Relaxed structures from a DFT study of interstitial B at the coincidence interface of NiAl(110) with Ru(0001)

They can include metastable forms and reference structures, such as a clean host or a free molecule. Learned potentials proposed many of the starting structures, and made any amorphous part.

A periodic cell (Al56BNi56Ru60), relaxed in r2SCAN with the first 31 atoms held:
173
Lattice="0 8.0993 0 -11.4542 -4.0497 0 -1.27 0 22.9982" pbc="T T T"
Ru -9.828 -2.694 18.972
Ru -12.131 -1.323 18.952
Ru -7.493 -1.332 18.971
Ru -9.79 0.001 18.965
Ru -5.289 0.001 19.039
Ru -12.131 1.324 18.952
Ru -7.493 1.334 18.971
Ru -2.93 1.272 18.964
Ru -9.828 2.695 18.972
Ru -5.188 2.766 18.962
Ru -12.036 4.05 19.011
Ru -7.566 4.05 18.987
Ru -5.188 5.334 18.962
Ru -2.93 6.829 18.964
Ru -2.924 4.05 19.089
Al -11.429 -2.161 21.174
Al -8.602 -2.043 21.175
Ni -7.287 0.001 21.225
Ni -4.118 0.001 21.246
Ni -1.669 0.001 21.24
Al -5.777 1.871 21.181
Al -8.602 2.044 21.175
Al -11.429 2.162 21.174
Al -2.874 2.252 21.186
Ni -9.928 4.05 21.223
Ni -4.55 4.05 21.21
Ni -1.196 4.05 21.193
Al -2.874 5.849 21.186
Al -5.777 6.229 21.181
Ni -10.062 0.001 21.402
Ni -7.091 4.05 21.38
Ni -8.796 -2.046 0.228
Ni -5.914 -2.004 0.231
Al -4.47 0.001 0.209
Ni -8.795 2.049 0.228
Ni -5.914 2.008 0.231
Ni -3.055 2.036 0.201
Ni -0.202 2.037 0.199
Al -10.248 4.051 0.191
Al -1.631 4.051 0.213
Ni -3.053 6.068 0.202
Ni -0.204 6.067 0.198
Al -10.237 0.003 0.291
Al -7.354 0.001 0.272
Al -1.633 0.003 0.294
Al -7.342 4.052 0.256
Al -4.474 4.052 0.311
Ni -5.928 0.003 2.241
Ni -8.827 4.052 2.233
Al -10.254 -2.027 2.252
Al -7.381 -2.024 2.256
Ni -8.824 0.003 2.268
Ni -3.082 0.003 2.261
Ni -0.215 0.003 2.26
Al -10.254 2.032 2.253
Al -7.38 2.028 2.256
Al -4.503 2.025 2.261
Al -1.648 2.03 2.254
Ni -5.941 4.052 2.284
Ni -3.06 4.052 2.283
Ni -0.236 4.053 2.27
Al -4.502 6.079 2.26
Al -1.649 6.075 2.255
Ni -8.847 -2.023 4.274
Ni -5.968 -2.027 4.27
Al -10.273 0.002 4.285
Al -7.411 0.003 4.251
Al -4.532 0.002 4.273
Al -1.66 0.002 4.277
Ni -8.847 2.028 4.273
Ni -5.969 2.032 4.272
Ni -3.089 2.026 4.288
Ni -0.242 2.029 4.29
Al -10.27 4.052 4.279
Al -7.411 4.052 4.271
Al -4.521 4.052 4.292
Al -1.669 4.052 4.303
Ni -3.089 6.079 4.289
Ni -0.242 6.075 4.291
Ni -6.039 0.002 6.24
Al -10.286 -2.025 6.319
Al -7.429 -2.026 6.288
Ni -11.715 0.002 6.319
Ni -8.854 0.001 6.288
Ni -3.092 0.001 6.271
Al -10.286 2.028 6.318
Al -7.429 2.03 6.288
Al -4.555 2.032 6.287
Al -1.684 2.03 6.334
Ni -11.712 4.051 6.316
Ni -8.869 4.052 6.291
Ni -5.991 4.051 6.285
Ni -3.106 4.052 6.348
Al -4.556 6.071 6.286
Al -1.683 6.072 6.335
Al -4.669 0.002 8.145
Ni -8.848 -2.029 8.345
Al -10.295 0 8.29
Al -7.455 0.001 8.323
Al -1.71 0 8.336
Ni -8.849 2.031 8.343
Ni -6.024 2.025 8.326
Ni -3.163 2.045 8.348
Al -4.576 4.049 8.311
Al -10.28 4.052 8.339
Al -7.459 4.051 8.268
Ni -6.022 6.075 8.325
Ni -3.167 6.056 8.349
Ni -11.726 -2.027 8.389
Ni -11.723 2.029 8.391
Al -1.688 4.052 8.395
Ni -3.426 0.001 10.015
Ni -6.08 4.05 10.164
Ni -8.957 0.001 10.271
Ni -5.998 0.001 10.311
Ni -11.725 4.052 10.344
Al -10.225 -2.156 10.386
Al -7.406 -1.937 10.409
Ni -11.49 0.004 10.385
Al -7.407 1.939 10.41
Al -4.647 2.041 10.421
Al -10.224 2.16 10.387
Al -1.754 2.17 10.4
Ni -8.723 4.052 10.37
Ni -3.292 4.051 10.401
Al -1.758 5.934 10.4
Al -4.648 6.059 10.423
B -2.005 0.001 11.246
Ru -1.375 4.054 12.549
Ru -10.524 -1.265 12.648
Ru -5.916 -1.341 12.618
Ru -8.134 0.004 12.593
Ru -3.657 0.006 12.573
Ru -10.523 1.273 12.65
Ru -5.917 1.348 12.62
Ru -8.244 2.742 12.633
Ru -3.598 2.725 12.647
Ru -10.431 4.054 12.571
Ru -5.893 4.055 12.621
Ru -8.244 5.366 12.633
Ru -3.599 5.381 12.65
Ru -1.283 1.336 12.685
Ru -1.282 6.769 12.684
Ru -9.772 -2.687 14.74
Ru -7.472 -1.351 14.736
Ru -9.728 0.003 14.739
Ru -5.2 0.004 14.749
Ru -2.89 1.348 14.733
Ru -7.471 1.357 14.738
Ru -9.773 2.693 14.74
Ru -5.177 2.706 14.727
Ru -7.465 4.054 14.711
Ru -5.177 5.4 14.731
Ru -2.89 6.756 14.732
Ru -12.057 -1.328 14.765
Ru -12.056 1.332 14.765
Ru -12.03 4.052 14.799
Ru -2.901 4.051 14.782
Ru -3.692 0.001 16.836
Ru -10.513 4.051 16.85
Ru -1.385 4.053 16.835
Ru -5.948 -1.354 16.861
Ru -10.536 -1.338 16.881
Ru -8.235 0 16.876
Ru -10.536 1.34 16.883
Ru -1.372 1.345 16.891
Ru -5.946 1.356 16.862
Ru -8.247 2.704 16.863
Ru -3.656 2.695 16.885
Ru -5.974 4.05 16.883
Ru -8.247 5.398 16.866
Ru -3.657 5.405 16.885
Ru -1.371 6.757 16.89

A slab (Al56BNi56Ru60), relaxed in r2SCAN with the first 31 atoms held:
173
Lattice="0 8.0993 0 -11.4542 -4.0497 0 0 0 33.82" pbc="T T F"
Ru -9.828 -2.691 12.832
Ru -7.493 -1.33 12.831
Ru -9.79 0.003 12.825
Ru -7.493 1.337 12.831
Ru -2.93 1.274 12.824
Ru -9.828 2.698 12.832
Ru -0.677 2.729 12.812
Ru -5.188 2.769 12.822
Ru -7.566 4.053 12.847
Ru -5.188 5.337 12.822
Ru -0.677 5.376 12.812
Ru -2.93 6.832 12.824
Ru -5.289 0.003 12.898
Ru -0.582 0.003 12.871
Ru -2.924 4.053 12.949
Al -11.429 -2.158 15.034
Al -8.602 -2.04 15.035
Al -5.777 -1.868 15.041
Al -5.777 1.874 15.041
Al -8.602 2.047 15.035
Al -11.429 2.165 15.034
Al -2.874 2.255 15.046
Al -2.874 5.851 15.046
Ni -7.287 0.003 15.085
Ni -4.118 0.003 15.106
Ni -1.669 0.003 15.1
Ni -9.928 4.053 15.083
Ni -4.55 4.053 15.07
Ni -1.196 4.053 15.053
Ni -7.091 4.053 15.24
Ni -10.062 0.003 15.262
B -7.499 4.05 5.299
Ru -8.296 -2.619 6.449
Ru -8.297 2.624 6.448
Ru -10.551 -1.339 6.514
Ru -5.941 -1.319 6.519
Ru -8.245 0.003 6.509
Ru -3.666 0.005 6.521
Ru -10.551 1.341 6.514
Ru -5.941 1.324 6.521
Ru -1.372 1.354 6.516
Ru -3.664 2.689 6.514
Ru -10.577 4.054 6.51
Ru -5.862 4.054 6.462
Ru -1.396 4.053 6.508
Ru -3.663 5.415 6.514
Ru -1.373 6.749 6.517
Ru -9.795 -2.698 8.587
Ru -7.498 -1.347 8.599
Ru -9.789 0.002 8.583
Ru -5.214 0.003 8.576
Ru -0.63 0.002 8.584
Ru -7.499 1.353 8.601
Ru -2.917 1.351 8.591
Ru -9.795 2.702 8.586
Ru -5.214 2.697 8.592
Ru -0.633 2.703 8.584
Ru -7.5 4.051 8.566
Ru -2.929 4.053 8.59
Ru -5.213 5.408 8.593
Ru -0.633 5.401 8.583
Ru -2.917 6.754 8.59
Ru -8.267 -2.703 10.726
Ru -5.965 -1.353 10.744
Ru -10.558 -1.338 10.739
Ru -8.262 0.003 10.727
Ru -3.709 0.003 10.707
Ru -10.558 1.343 10.739
Ru -1.387 1.345 10.748
Ru -5.964 1.358 10.743
Ru -8.267 2.709 10.728
Ru -3.672 2.702 10.741
Ru -10.544 4.052 10.711
Ru -5.992 4.053 10.736
Ru -1.401 4.053 10.683
Ru -3.672 5.404 10.74
Ru -1.387 6.76 10.749
Ni -10.042 -2.045 17.094
Ni -7.16 -2.002 17.095
Al -8.601 0.003 17.136
Al -5.717 0.003 17.074
Al -0.038 0.003 17.058
Ni -7.16 2.008 17.095
Ni -4.3 2.037 17.066
Ni -1.449 2.038 17.063
Ni -10.041 2.052 17.094
Al -8.59 4.053 17.119
Al -2.874 4.053 17.076
Ni -4.3 6.069 17.066
Ni -1.449 6.068 17.063
Al -2.879 0.004 17.159
Al -5.723 4.053 17.171
Al -0.026 4.053 17.158
Al -8.602 -2.022 19.129
Al -5.731 -2.019 19.128
Ni -10.038 0.003 19.142
Ni -7.156 0.003 19.116
Ni -4.312 0.003 19.135
Ni -1.437 0.004 19.127
Al -8.602 2.029 19.129
Al -5.731 2.026 19.128
Al -2.874 2.029 19.123
Al -0.018 2.025 19.124
Ni -10.044 4.053 19.105
Ni -7.169 4.053 19.145
Ni -4.289 4.053 19.139
Ni -1.457 4.053 19.137
Al -2.874 6.077 19.123
Al -0.018 6.082 19.124
Ni -10.035 -2.018 21.153
Ni -7.17 -2.025 21.156
Al -8.597 0.003 21.154
Al -5.74 0.003 21.157
Al -2.873 0.003 21.154
Al -0.008 0.003 21.152
Ni -10.035 2.025 21.154
Ni -7.17 2.031 21.156
Ni -4.304 2.027 21.159
Ni -1.443 2.027 21.158
Al -8.609 4.053 21.152
Al -5.735 4.053 21.159
Al -2.873 4.053 21.164
Al -0.015 4.053 21.158
Ni -4.304 6.079 21.16
Ni -1.442 6.08 21.156
Al -8.603 -2.022 23.173
Al -5.739 -2.022 23.175
Ni -10.033 0.003 23.195
Ni -7.17 0.003 23.192
Ni -4.307 0.003 23.192
Ni -1.441 0.003 23.191
Al -8.602 2.028 23.173
Al -5.739 2.028 23.175
Al -2.874 2.027 23.177
Al -0.01 2.028 23.175
Ni -10.033 4.053 23.192
Ni -7.173 4.053 23.194
Ni -4.305 4.053 23.196
Ni -1.442 4.052 23.197
Al -2.874 6.078 23.177
Al -0.01 6.078 23.175
Ni -10.033 -2.021 25.185
Ni -7.171 -2.023 25.184
Al -8.602 0.003 25.212
Al -5.739 0.003 25.213
Al -2.874 0.003 25.211
Al -0.011 0.003 25.212
Ni -10.033 2.027 25.185
Ni -7.171 2.028 25.185
Ni -4.307 2.028 25.185
Ni -1.442 2.028 25.187
Al -8.602 4.053 25.212
Al -5.739 4.053 25.212
Al -2.874 4.053 25.216
Al -0.01 4.053 25.214
Ni -4.307 6.078 25.186
Ni -1.442 6.077 25.185
Ni -10.033 0.003 27.126
Ni -7.172 0.003 27.125
Ni -4.305 0.003 27.124
Ni -1.444 0.003 27.125
Ni -10.033 4.053 27.124
Ni -7.169 4.053 27.125
Ni -4.309 4.053 27.127
Ni -1.441 4.053 27.127
Al -8.602 -2.022 27.307
Al -5.739 -2.021 27.307
Al -8.602 2.028 27.307
Al -5.739 2.027 27.307
Al -2.875 2.028 27.307
Al -0.01 2.027 27.307
Al -2.874 6.077 27.307
Al -0.011 6.078 27.308

A slab (Al56BNi56Ru60), relaxed in r2SCAN with the first 31 atoms held:
173
Lattice="0 8.0993 0 -11.4542 -4.0497 0 0 0 33.82" pbc="T T F"
Ru -9.828 -2.691 12.832
Ru -7.493 -1.33 12.831
Ru -9.79 0.003 12.825
Ru -7.493 1.337 12.831
Ru -2.93 1.274 12.824
Ru -9.828 2.698 12.832
Ru -0.677 2.729 12.812
Ru -5.188 2.769 12.822
Ru -7.566 4.053 12.847
Ru -5.188 5.337 12.822
Ru -0.677 5.376 12.812
Ru -2.93 6.832 12.824
Ru -5.289 0.003 12.898
Ru -0.582 0.003 12.871
Ru -2.924 4.053 12.949
Al -11.429 -2.158 15.034
Al -8.602 -2.04 15.035
Al -5.777 -1.868 15.041
Al -5.777 1.874 15.041
Al -8.602 2.047 15.035
Al -11.429 2.165 15.034
Al -2.874 2.255 15.046
Al -2.874 5.851 15.046
Ni -7.287 0.003 15.085
Ni -4.118 0.003 15.106
Ni -1.669 0.003 15.1
Ni -9.928 4.053 15.083
Ni -4.55 4.053 15.07
Ni -1.196 4.053 15.053
Ni -7.091 4.053 15.24
Ni -10.062 0.003 15.262
B -8.992 4.051 5.227
Ru -8.216 -2.637 6.428
Ru -8.215 2.641 6.43
Ru -10.617 4.059 6.418
Ru -5.949 -1.351 6.521
Ru -10.553 -1.32 6.51
Ru -8.259 0.005 6.52
Ru -3.668 0.006 6.518
Ru -10.553 1.328 6.51
Ru -5.95 1.358 6.523
Ru -1.384 1.365 6.519
Ru -3.68 2.701 6.515
Ru -5.936 4.057 6.514
Ru -1.382 4.053 6.515
Ru -3.679 5.406 6.517
Ru -1.385 6.742 6.519
Ru -9.794 -2.695 8.568
Ru -7.499 -1.335 8.633
Ru -9.788 0.004 8.579
Ru -5.213 0.004 8.58
Ru -0.644 0.003 8.625
Ru -7.5 1.342 8.634
Ru -2.922 1.357 8.587
Ru -9.795 2.703 8.569
Ru -5.216 2.705 8.592
Ru -0.633 2.698 8.584
Ru -7.505 4.053 8.561
Ru -2.927 4.052 8.589
Ru -5.215 5.403 8.594
Ru -0.633 5.409 8.584
Ru -2.922 6.749 8.585
Ru -8.27 -2.702 10.723
Ru -5.961 -1.351 10.737
Ru -10.558 -1.34 10.736
Ru -8.267 0.003 10.74
Ru -3.708 0.003 10.702
Ru -10.558 1.345 10.736
Ru -1.39 1.347 10.749
Ru -5.961 1.356 10.737
Ru -8.27 2.709 10.724
Ru -3.673 2.702 10.743
Ru -10.544 4.053 10.692
Ru -5.997 4.053 10.738
Ru -1.401 4.053 10.681
Ru -3.673 5.403 10.743
Ru -1.389 6.758 10.75
Ni -10.041 -2.045 17.093
Ni -7.16 -2.001 17.095
Al -8.601 0.003 17.136
Al -5.716 0.003 17.074
Al -0.039 0.003 17.058
Ni -7.16 2.007 17.095
Ni -4.301 2.037 17.066
Ni -1.449 2.038 17.064
Ni -10.041 2.052 17.093
Al -8.59 4.053 17.119
Al -2.874 4.053 17.076
Ni -4.3 6.069 17.066
Ni -1.449 6.068 17.063
Al -2.879 0.003 17.159
Al -5.722 4.053 17.171
Al -0.025 4.053 17.157
Al -8.602 -2.022 19.129
Al -5.731 -2.019 19.128
Ni -10.038 0.003 19.142
Ni -7.156 0.003 19.115
Ni -4.312 0.003 19.135
Ni -1.437 0.003 19.127
Al -8.602 2.028 19.129
Al -5.731 2.026 19.128
Al -2.874 2.029 19.123
Al -0.018 2.024 19.124
Ni -10.044 4.053 19.103
Ni -7.17 4.053 19.145
Ni -4.289 4.053 19.139
Ni -1.457 4.053 19.136
Al -2.874 6.077 19.123
Al -0.018 6.082 19.123
Ni -10.035 -2.018 21.153
Ni -7.17 -2.025 21.155
Al -8.597 0.003 21.154
Al -5.74 0.003 21.157
Al -2.873 0.003 21.154
Al -0.008 0.003 21.152
Ni -10.035 2.025 21.153
Ni -7.17 2.031 21.156
Ni -4.304 2.027 21.158
Ni -1.443 2.026 21.157
Al -8.609 4.053 21.152
Al -5.735 4.053 21.159
Al -2.873 4.053 21.164
Al -0.014 4.053 21.158
Ni -4.304 6.078 21.16
Ni -1.442 6.079 21.156
Al -8.602 -2.021 23.173
Al -5.738 -2.022 23.175
Ni -10.033 0.003 23.195
Ni -7.17 0.003 23.192
Ni -4.307 0.003 23.192
Ni -1.44 0.003 23.191
Al -8.602 2.028 23.173
Al -5.739 2.028 23.175
Al -2.874 2.027 23.177
Al -0.01 2.028 23.174
Ni -10.033 4.053 23.191
Ni -7.173 4.053 23.194
Ni -4.305 4.053 23.196
Ni -1.442 4.053 23.197
Al -2.873 6.078 23.177
Al -0.01 6.078 23.174
Ni -10.033 -2.021 25.184
Ni -7.171 -2.022 25.184
Al -8.601 0.003 25.212
Al -5.739 0.003 25.212
Al -2.874 0.003 25.21
Al -0.011 0.003 25.212
Ni -10.033 2.027 25.185
Ni -7.17 2.029 25.185
Ni -4.307 2.028 25.184
Ni -1.442 2.028 25.186
Al -8.602 4.053 25.212
Al -5.739 4.053 25.212
Al -2.874 4.053 25.216
Al -0.01 4.053 25.214
Ni -4.306 6.078 25.186
Ni -1.442 6.078 25.185
Ni -10.033 0.003 27.126
Ni -7.172 0.003 27.124
Ni -4.305 0.003 27.124
Ni -1.444 0.003 27.124
Ni -10.033 4.053 27.124
Ni -7.169 4.053 27.125
Ni -4.309 4.053 27.126
Ni -1.441 4.053 27.126
Al -8.602 -2.022 27.307
Al -5.739 -2.021 27.306
Al -8.602 2.028 27.307
Al -5.738 2.027 27.307
Al -2.875 2.028 27.307
Al -0.01 2.027 27.307
Al -2.874 6.077 27.306
Al -0.011 6.078 27.307

A slab (Al56BNi56Ru60), relaxed in r2SCAN with the first 31 atoms held:
173
Lattice="0 8.0993 0 -11.4542 -4.0497 0 0 0 33.82" pbc="T T F"
Ru -9.828 -2.691 12.832
Ru -7.493 -1.33 12.831
Ru -9.79 0.003 12.825
Ru -7.493 1.337 12.831
Ru -2.93 1.274 12.824
Ru -9.828 2.698 12.832
Ru -0.677 2.729 12.812
Ru -5.188 2.769 12.822
Ru -7.566 4.053 12.847
Ru -5.188 5.337 12.822
Ru -0.677 5.376 12.812
Ru -2.93 6.832 12.824
Ru -5.289 0.003 12.898
Ru -0.582 0.003 12.871
Ru -2.924 4.053 12.949
Al -11.429 -2.158 15.034
Al -8.602 -2.04 15.035
Al -5.777 -1.868 15.041
Al -5.777 1.874 15.041
Al -8.602 2.047 15.035
Al -11.429 2.165 15.034
Al -2.874 2.255 15.046
Al -2.874 5.851 15.046
Ni -7.287 0.003 15.085
Ni -4.118 0.003 15.106
Ni -1.669 0.003 15.1
Ni -9.928 4.053 15.083
Ni -4.55 4.053 15.07
Ni -1.196 4.053 15.053
Ni -7.091 4.053 15.24
Ni -10.062 0.003 15.262
Ru -8.252 -2.699 6.513
Ru -5.961 -1.35 6.513
Ru -10.545 -1.343 6.512
Ru -8.248 0.007 6.511
Ru -3.679 0.006 6.515
Ru -10.544 1.35 6.512
Ru -5.961 1.357 6.514
Ru -1.383 1.356 6.515
Ru -8.252 2.706 6.512
Ru -3.672 2.698 6.514
Ru -10.537 4.055 6.505
Ru -5.963 4.056 6.519
Ru -1.384 4.056 6.509
Ru -3.672 5.41 6.515
Ru -1.383 6.751 6.515
Ru -9.795 -2.693 8.586
Ru -7.506 -1.347 8.592
Ru -9.793 0.003 8.574
Ru -5.219 0.003 8.579
Ru -0.631 0.003 8.587
Ru -7.506 1.354 8.593
Ru -2.922 1.354 8.585
Ru -9.795 2.699 8.585
Ru -5.214 2.706 8.591
Ru -0.631 2.7 8.581
Ru -7.505 4.053 8.574
Ru -2.928 4.053 8.587
Ru -5.214 5.4 8.594
Ru -0.631 5.406 8.581
Ru -2.923 6.752 8.584
Ru -8.268 -2.7 10.733
Ru -10.56 -1.337 10.741
Ru -5.967 -1.349 10.73
Ru -8.264 0.003 10.732
Ru -3.708 0.003 10.7
Ru -10.56 1.343 10.741
Ru -1.39 1.346 10.745
Ru -5.967 1.355 10.729
Ru -8.268 2.707 10.734
Ru -3.672 2.702 10.743
Ru -10.546 4.053 10.699
Ru -5.995 4.053 10.741
Ru -1.402 4.053 10.68
Ru -3.672 5.404 10.742
Ru -1.39 6.76 10.745
Ni -10.04 -2.043 17.093
Ni -7.161 -2 17.094
Al -8.6 0.003 17.132
Al -5.716 0.003 17.071
Al -0.034 0.003 17.061
Ni -10.039 2.05 17.093
Ni -7.161 2.006 17.094
Ni -4.302 2.037 17.066
Ni -1.448 2.038 17.064
Al -8.59 4.053 17.123
Al -2.876 4.053 17.077
Ni -4.301 6.068 17.067
Ni -1.449 6.068 17.064
Al -2.878 0.003 17.16
Al -5.727 4.053 17.174
Al -0.026 4.053 17.155
Al -8.601 -2.025 19.13
Al -5.736 -2.021 19.129
Ni -10.033 0.003 19.132
Ni -7.159 0.003 19.107
Ni -4.316 0.003 19.131
Ni -1.431 0.003 19.128
Al -8.601 2.031 19.13
Al -5.736 2.027 19.129
Al -2.874 2.029 19.122
Al -0.013 2.023 19.123
Ni -10.038 4.053 19.119
Ni -4.296 4.052 19.141
Ni -1.454 4.053 19.133
Al -2.874 6.077 19.122
Al -0.013 6.083 19.124
Ni -7.174 4.053 19.161
Al -8.597 0.003 21.145
Al -5.744 0.003 21.146
Al -2.874 0.003 21.141
Al -0.009 4.052 21.146
Al -11.445 -4.047 21.163
Ni -10.025 -2.015 21.16
Ni -7.179 -2.021 21.164
Ni -10.026 2.021 21.161
Ni -7.178 2.027 21.164
Ni -4.312 2.029 21.155
Ni -1.433 2.024 21.153
Al -8.608 4.052 21.178
Al -5.751 4.053 21.171
Al -2.871 4.052 21.152
Ni -4.312 6.076 21.156
Ni -1.433 6.081 21.153
Al -11.453 -2.025 23.178
Al -8.603 -2.025 23.209
Al -5.749 -2.025 23.179
Ni -10.022 0.003 23.165
Ni -7.18 0.003 23.163
Ni -4.319 0.002 23.165
Ni -1.44 0.003 23.164
Al -11.453 2.03 23.178
Al -8.601 2.03 23.209
Al -5.749 2.03 23.179
Al -2.873 2.027 23.157
Ni -10.007 4.052 23.248
Ni -4.304 4.053 23.169
Ni -1.428 4.052 23.17
Al -2.873 6.078 23.157
Ni -7.198 4.053 23.25
Ni -10.044 -2.034 25.229
Ni -7.16 -2.035 25.228
Al -8.601 0.003 25.204
Al -5.731 0.003 25.187
Al -2.874 0.003 25.164
Al -0.049 0.003 25.18
Ni -10.042 2.039 25.229
Ni -7.158 2.041 25.229
Ni -4.295 2.021 25.168
Ni -1.452 2.034 25.169
Al -5.699 4.052 25.181
Al -2.873 4.052 25.169
Al -0.016 4.052 25.188
Ni -4.294 6.084 25.17
Ni -1.452 6.071 25.169
Al -8.601 4.052 25.365
Ni -10.073 0.003 27.101
Ni -7.13 0.002 27.098
Ni -4.244 0.003 27.101
Ni -1.493 0.002 27.109
Ni -4.257 4.053 27.111
Ni -1.5 4.053 27.103
Al -5.666 -1.965 27.323
Al -8.6 -1.947 27.337
Al -8.601 1.952 27.336
Al -5.665 1.97 27.325
Al -2.874 2.028 27.316
Al -0.082 2.084 27.326
Ni -10.352 4.053 27.255
Ni -6.847 4.052 27.259
Al -0.081 6.022 27.324
Al -2.873 6.077 27.316
B -8.6 4.053 27.84
